Relaxed structures from a DFT study of interstitial H in a stack of monoclinic HfO2(001) between TaN(001) electrodes

They can include metastable forms and reference structures, such as a clean host or a free molecule. Learned potentials proposed many of the starting structures, and made any amorphous part.

A periodic cell (HHf60N65O120Ta65), relaxed in HSE06:
311
Lattice="11.465 0 0 0.1213 11.555 0 -0.4724 -0.1275 27.6599" pbc="T T T"
Ta 8.789 2.409 0.046
N 3.777 3.617 0.003
Ta 5.358 8.225 0.042
N 7.336 8.901 -0.001
Ta 6.775 11.305 0.021
Ta 11.236 0.148 0.136
Ta 1.737 3.11 0.147
Ta 5.84 3.832 0.102
Ta 10.298 4.688 0.141
Ta 7.683 6.668 0.056
Ta 9.406 9.143 0.126
Ta 2.775 10.17 0.082
N 9.17 11.461 0.082
N 8.104 4.441 0.189
N 0.962 5.227 0.196
Ta 0.857 7.546 0.171
Ta 3.041 5.868 0.273
N 3.075 8.031 0.254
Ta 6.183 1.65 1.989
Ta 5.801 6.411 2.043
Ta 9.961 7.295 2.045
Ta 2.101 0.701 2.129
Ta 10.664 2.695 2.069
Ta 0.264 9.838 2.12
Ta 4.579 10.709 2.066
Ta 9.241 0.018 2.159
N 8.407 2.026 2.166
N 1.449 3.026 2.237
Ta 3.58 3.754 2.199
N 5.977 3.972 2.203
N 10.336 4.979 2.239
N 7.952 6.623 2.187
N 5.093 8.523 2.188
Ta 7.35 8.855 2.248
N 2.449 10.017 2.246
N 6.889 11.076 2.15
N 11.362 0.555 2.251
N 4.062 1.44 2.275
Ta 1.132 5.289 2.342
N 3.879 5.865 2.264
N 0.585 7.586 2.336
Ta 2.73 7.721 2.29
N 9.525 9.452 2.315
Ta 8.199 4.209 2.351
N 8.786 0.013 4.349
N 1.961 0.955 4.309
N 6.328 1.822 4.258
N 10.858 2.566 4.315
N 3.906 3.534 4.333
Ta 10.091 4.529 4.315
N 8.04 5.005 4.285
N 5.609 6.237 4.347
Ta 7.771 7.014 4.304
N 9.98 7.272 4.349
Ta 5.352 8.411 4.345
N 7.446 9.246 4.312
N 0.436 9.73 4.311
N 4.627 10.49 4.252
Ta 11.118 0.41 4.426
Ta 8.524 2.171 4.371
Ta 1.71 3.294 4.373
Ta 6.189 3.935 4.353
N 0.59 5.134 4.369
Ta 3.378 5.804 4.384
N 2.997 8.024 4.407
Ta 9.723 9.566 4.443
Ta 2.514 10.352 4.399
Ta 4.234 1.192 4.469
Ta 0.734 7.307 4.494
Ta 6.676 11.233 4.465
Ta 8.164 4.297 6.264
N 10.336 4.63 6.421
Ta 1.037 5.177 6.439
N 8 6.648 6.435
Ta 7.272 8.767 6.365
N 0.272 0.632 6.474
Ta 2.345 0.794 6.494
Ta 6.298 1.615 6.539
Ta 10.588 2.407 6.521
N 1.47 3.027 6.47
Ta 3.593 3.845 6.495
N 5.991 4.041 6.508
N 3.794 5.983 6.532
Ta 2.692 7.79 6.515
N 0.567 7.982 6.52
N 4.991 8.44 6.49
N 9.471 9.265 6.52
Ta 0.113 10.044 6.458
N 2.456 10.109 6.495
Ta 4.758 10.598 6.49
N 7.004 10.973 6.549
Ta 8.969 0.005 6.565
N 4.201 1.871 6.562
N 8.374 2.204 6.614
Ta 5.808 6.344 6.616
Ta 10.117 6.914 6.574
Ta 11.216 0.507 8.515
Ta 4.351 0.896 8.544
N 8.157 4.414 8.481
Ta 10.202 4.907 8.501
Ta 3.025 5.831 8.522
Ta 0.629 7.202 8.532
Ta 1.946 3.156 8.558
N 3.893 3.812 8.62
Ta 6.035 4.23 8.618
Ta 7.703 6.568 8.602
Ta 5.438 8.342 8.56
N 7.411 8.826 8.555
Ta 9.608 9.578 8.557
N 0.17 9.804 8.618
N 4.719 10.341 8.617
Ta 2.182 10.357 8.559
Ta 6.879 11.068 8.636
N 2.102 0.993 8.658
Ta 8.476 1.934 8.689
N 10.531 2.684 8.746
N 2.648 8.104 8.734
N 6.323 1.741 8.825
N 0.943 5.043 8.768
N 9.909 7.066 8.794
N 8.955 -0.023 8.901
N 5.471 6.228 8.904
O 0.02 1.161 10.612
O 10.054 4.908 10.573
O 5.186 8.225 10.623
O 9.482 9.015 10.554
O 1.791 10.167 10.628
O 4.27 0.075 10.701
O 2.466 3.01 10.669
O 6.37 4.218 10.729
O 3.207 6.155 10.681
O 6.915 10.696 10.661
O 7.736 6.674 10.819
O 0.447 7.376 10.784
Hf 2.314 8.134 10.81
Hf 10.534 2.992 10.948
Hf 9.824 6.908 10.957
Hf 5.767 6.222 11.17
Hf 3.475 1.579 11.602
Hf 5.179 9.992 11.622
Hf 7.22 2.629 11.71
Hf 8.499 10.149 11.809
Hf 2.569 4.654 11.891
Hf 0.579 11.291 11.898
O 5.281 2.182 12.21
O 0.613 4.267 12.225
O 3.409 9.015 12.304
O 10.034 11.271 12.289
O 9.234 2.824 12.621
O 4.519 5.046 12.698
O 2.207 0.449 12.758
O 7.607 0.673 13.029
O 6.839 9.648 12.96
O 9.939 5.693 13.133
O 5.83 7.172 13.088
O 9.239 8.516 13.084
O 3.04 2.954 13.22
O 0.831 9.637 13.151
O 6.975 3.69 13.448
O 2.239 6.048 13.419
O 4.672 10.897 13.444
O -0.004 1.234 13.536
Hf 0.306 5.428 13.945
Hf 9.456 1.015 13.97
Hf 4.976 3.324 14.019
Hf 2.765 10.107 13.98
Hf 7.495 7.99 14.218
Hf 8.723 4.385 14.315
Hf 4.179 6.586 14.282
Hf 6.397 11.319 14.439
Hf 1.666 1.916 14.465
Hf 10.893 8.96 14.532
O 7.714 6.05 14.771
O 3.313 8.385 14.826
O 5.469 1.58 14.909
O 0.816 3.74 14.873
O 10.021 10.722 14.891
O 0.354 7.218 15.13
O 9.533 2.622 15.324
O 4.991 4.945 15.334
O 2.622 0.292 15.377
O 7.217 9.664 15.438
O 9.193 8.178 15.633
O 1.307 9.785 15.605
O 7.99 0.554 15.691
O 3.447 2.857 15.743
O 10.335 5.123 15.67
O 5.828 7.481 15.703
O 2.981 6.233 16.111
O 7.549 3.944 16.152
O 5.25 10.911 16.198
O 0.657 1.644 16.269
Hf 2.055 8.037 16.548
Hf 6.639 5.739 16.611
Hf 8.93 10.42 16.649
Hf 4.287 1.181 16.67
Hf 11.18 3.461 16.665
H 10.988 8.799 16.661
Hf 10.279 6.896 16.889
Hf 7.998 2.201 17.04
Hf 3.446 4.502 17.043
Hf 5.772 9.109 17.031
Hf 1.269 11.379 17.032
O 3.777 8.729 17.431
O 10.704 11.163 17.379
O 6.036 1.791 17.531
O 1.475 4.101 17.48
O 8.343 6.371 17.461
O 0.766 6.995 17.885
O 3 0.133 18.008
O 9.888 2.409 18.015
O 5.348 4.742 18.005
O 7.671 9.352 17.957
O 1.524 9.501 18.205
O 8.309 0.26 18.26
O 10.652 4.841 18.291
O 6.095 7.194 18.343
O 3.783 2.594 18.385
O 3.087 5.539 18.84
O 9.949 7.773 18.756
O 5.413 10.171 18.843
O 0.768 0.849 18.929
O 7.653 3.23 18.881
Hf 10.231 0.546 19.226
Hf 1.061 5.209 19.24
Hf 7.974 7.443 19.243
Hf 3.406 9.808 19.194
Hf 5.656 2.889 19.329
Hf 0.239 8.466 19.53
Hf 7.131 10.868 19.623
Hf 2.472 1.639 19.733
Hf 9.411 3.88 19.684
Hf 4.811 6.165 19.701
O 10.604 10.174 19.831
O 8.496 5.674 20.14
O 3.976 8.014 20.078
O 6.215 1.158 20.229
O 1.579 3.466 20.202
O 1.189 6.861 20.485
O 7.975 9.16 20.489
O 3.388 -0.071 20.597
O 10.285 2.193 20.672
O 5.713 4.507 20.674
O 1.951 9.404 20.735
O 8.724 0.142 20.86
O 10.997 4.777 20.9
O 6.534 7.022 21.02
O 4.203 2.489 21.083
O 10.651 8.118 21.448
O 1.49 1.346 21.547
O 3.63 5.798 21.496
O 6.098 10.583 21.475
O 8.265 3.472 21.628
Hf 9.711 9.887 21.728
Hf 2.741 7.654 21.762
Hf 0.429 3.099 21.929
Hf 7.39 5.276 21.919
Hf 5.114 0.847 22.04
Hf 2.123 11.008 22.125
Hf 6.447 8.774 22.154
O 0.039 10.837 22.17
Hf 8.72 1.607 22.279
Hf 10.819 6.315 22.436
Hf 4.202 4.167 22.513
O 4.516 8.206 22.743
O 8.889 6.026 23.011
O 8.305 8.956 22.971
O 6.836 1.392 23.093
O 2.254 3.432 23.093
O 1.495 6.726 23.199
O 2.281 9.146 23.247
O 3.989 11.206 23.191
O 5.905 5.067 23.297
O 10.44 2.039 23.369
O 0.006 4.547 23.363
O 9.184 11.312 23.432
O 4.534 2.249 23.734
O 1.57 0.482 24.043
Hf -0.39 -0.047 24.107
O 6.157 9.498 24.072
O 10.813 7.135 24.297
O 3.569 5.106 24.38
Hf 4.108 9.404 24.401
Hf 1.569 5.06 24.575
O -0.281 9.66 24.581
Hf 2.704 1.932 24.708
Hf 1.079 8.296 24.739
Hf 7.955 10.145 24.655
Hf 6.118 1.881 25.23
Hf 5.303 5.828 25.351
Hf 9.223 6.688 25.426
O 6.624 -0.11 25.611
O 8.202 2.283 25.569
Hf 10.185 2.736 25.556
O 1.233 3.162 25.551
O 7.234 6.373 25.574
O 4.605 7.802 25.568
O 5.703 3.824 25.743
O 9.894 4.752 25.688
O 8.841 8.776 25.697
O 2.459 9.548 25.678
O 10.584 0.661 25.828
O 1.434 6.584 25.932
N 6.08 1.716 27.469
N 5.014 5.893 27.519
N 9.516 6.851 27.536
N 4.363 10.508 27.502
N 1.547 0.796 27.62
Ta 3.816 1.241 27.625
N 10.546 2.471 27.603
N -0.119 9.543 27.566
